Relaxed structures from a DFT study of the reaction SnCl4(g) → SnCl3* + Cl* (dissociative adsorption) at two bonded surface atoms (bare Ge and bare Ge) on otherwise H-covered Ge(110)

They can include metastable forms and reference structures, such as a clean host or a free molecule. Learned potentials proposed many of the starting structures, and made any amorphous part.

A slab (Cl4Ge60H22Sn), relaxed in r2SCAN+rVV10 with the first 24 atoms held:
87
Lattice="12.0007 0 0 0 11.3144 0 0 0 27.5" pbc="T T F"
H 0 0.889 6
H 4 0.889 6
H 8.001 0.889 6
H 2 3.354 6
H 6 3.354 6
H 10.001 3.354 6
H 0 6.546 6
H 4 6.546 6
H 8.001 6.546 6
H 2 9.011 6
H 6 9.011 6
H 10.001 9.011 6
Ge 0 0 7.257
Ge 4 0 7.257
Ge 8.001 0 7.257
Ge 2 4.243 7.257
Ge 6 4.243 7.257
Ge 10.001 4.243 7.257
Ge 0 5.657 7.257
Ge 4 5.657 7.257
Ge 8.001 5.657 7.257
Ge 2 9.9 7.257
Ge 6 9.9 7.257
Ge 10.001 9.9 7.257
Ge 0 1.417 9.229
Ge 4.001 1.413 9.237
Ge 8.002 1.416 9.236
Ge 2.001 2.826 9.242
Ge 5.999 2.826 9.236
Ge 10.002 2.83 9.238
Ge 0.004 7.073 9.237
Ge 3.998 7.077 9.23
Ge 7.999 7.074 9.233
Ge 2 8.489 9.244
Ge 6.001 8.486 9.238
Ge 10.001 8.482 9.234
Ge 8.004 0.002 11.227
Ge 2.001 4.245 11.243
Ge 5.998 4.245 11.224
Ge 10.001 4.255 11.225
Ge 0.004 5.665 11.234
Ge 3.999 5.663 11.221
Ge 7.997 5.66 11.223
Ge 2.001 9.896 11.247
Ge 6.005 9.897 11.234
Ge 10 9.892 11.226
Ge 4.003 11.309 11.226
Ge 11.999 11.308 11.208
Ge 4.022 1.39 13.228
Ge 8.008 1.422 13.216
Ge 11.968 1.405 13.191
Ge 1.999 2.77 13.215
Ge 6.004 2.83 13.212
Ge 9.998 2.851 13.218
Ge 0.011 7.078 13.229
Ge 3.995 7.103 13.2
Ge 8.002 7.063 13.22
Ge 6.013 8.492 13.238
Ge 9.997 8.478 13.22
Ge 1.993 8.523 13.28
Ge 4.03 5.6 15.126
Ge 11.953 0.011 15.169
Ge 6.048 4.233 15.208
Ge 1.987 4.251 15.168
Ge 10.008 4.253 15.215
Ge 8.018 5.653 15.205
Ge 11.991 5.66 15.219
Ge 6.016 9.918 15.212
Ge 9.985 9.912 15.18
Ge 4.019 11.302 15.219
Ge 8.001 11.313 15.187
Ge 1.975 9.978 15.259
H 4.095 0.937 16.427
H 8.018 0.896 16.437
H 11.839 0.964 16.365
H 6.026 3.334 16.45
H 9.995 9.025 16.437
H 10.008 3.349 16.457
H 0.039 6.554 16.465
H 8.004 6.552 16.452
H 6.063 9.035 16.465
H 1.92 9.098 16.511
Cl 3.925 6.917 16.877
Sn 2.079 3.224 17.634
Cl 1.807 1 18.342
Cl 4.085 3.738 18.717
Cl 0.392 4.334 18.823

A slab (Cl4Ge60H22Sn), relaxed in r2SCAN+rVV10 with the first 24 atoms held:
87
Lattice="12.0007 0 0 0 11.3144 0 0 0 27.5" pbc="T T F"
H 0 0.889 6
H 4 0.889 6
H 8.001 0.889 6
H 2 3.354 6
H 6 3.354 6
H 10.001 3.354 6
H 0 6.546 6
H 4 6.546 6
H 8.001 6.546 6
H 2 9.011 6
H 6 9.011 6
H 10.001 9.011 6
Ge 0 0 7.257
Ge 4 0 7.257
Ge 8.001 0 7.257
Ge 2 4.243 7.257
Ge 6 4.243 7.257
Ge 10.001 4.243 7.257
Ge 0 5.657 7.257
Ge 4 5.657 7.257
Ge 8.001 5.657 7.257
Ge 2 9.9 7.257
Ge 6 9.9 7.257
Ge 10.001 9.9 7.257
Ge 0.001 1.414 9.238
Ge 4.002 1.411 9.244
Ge 8.003 1.419 9.233
Ge 2.004 2.823 9.23
Ge 5.998 2.827 9.236
Ge 10.004 2.826 9.233
Ge 0.003 7.074 9.235
Ge 4.001 7.074 9.242
Ge 8.001 7.07 9.238
Ge 2.001 8.487 9.237
Ge 6.002 8.484 9.229
Ge 10.002 8.485 9.237
Ge 0 0.006 11.236
Ge 4.003 0.006 11.247
Ge 8.005 0.01 11.225
Ge 2.006 4.237 11.221
Ge 6 4.234 11.234
Ge 10.009 4.239 11.223
Ge 8.005 5.645 11.223
Ge 0.006 5.654 11.223
Ge 4.004 5.655 11.242
Ge 2.001 9.907 11.225
Ge 6.006 9.908 11.207
Ge 10.001 9.901 11.227
Ge 8.011 1.422 13.221
Ge 11.995 1.41 13.243
Ge 2.013 2.802 13.202
Ge 5.995 2.821 13.23
Ge 10.006 2.838 13.221
Ge 0.002 7.072 13.21
Ge 4.007 7.129 13.213
Ge 8.008 7.051 13.214
Ge 1.985 8.51 13.226
Ge 6.037 8.496 13.188
Ge 9.997 8.48 13.214
Ge 4.012 1.377 13.282
Ge 1.979 4.306 15.13
Ge 6.021 4.242 15.218
Ge 9.992 4.251 15.204
Ge 4.025 5.654 15.171
Ge 8.002 5.65 15.21
Ge 11.961 5.673 15.208
Ge 1.987 9.909 15.218
Ge 6.053 9.887 15.167
Ge 10.006 9.9 15.187
Ge 8.021 11.3 15.181
Ge 11.992 11.294 15.214
Ge 4.031 11.234 15.261
H 8.009 0.871 16.438
H 11.976 6.578 16.446
H 6.166 8.931 16.361
H 1.908 8.957 16.424
H 9.988 9.001 16.435
H 4.086 0.799 16.514
H 11.946 0.859 16.469
H 5.975 3.35 16.465
H 10.007 3.355 16.453
H 8 6.556 16.452
Cl 2.069 2.974 16.87
Sn 3.936 6.695 17.632
Cl 4.193 8.92 18.343
Cl 1.931 6.159 18.71
Cl 5.628 5.595 18.823
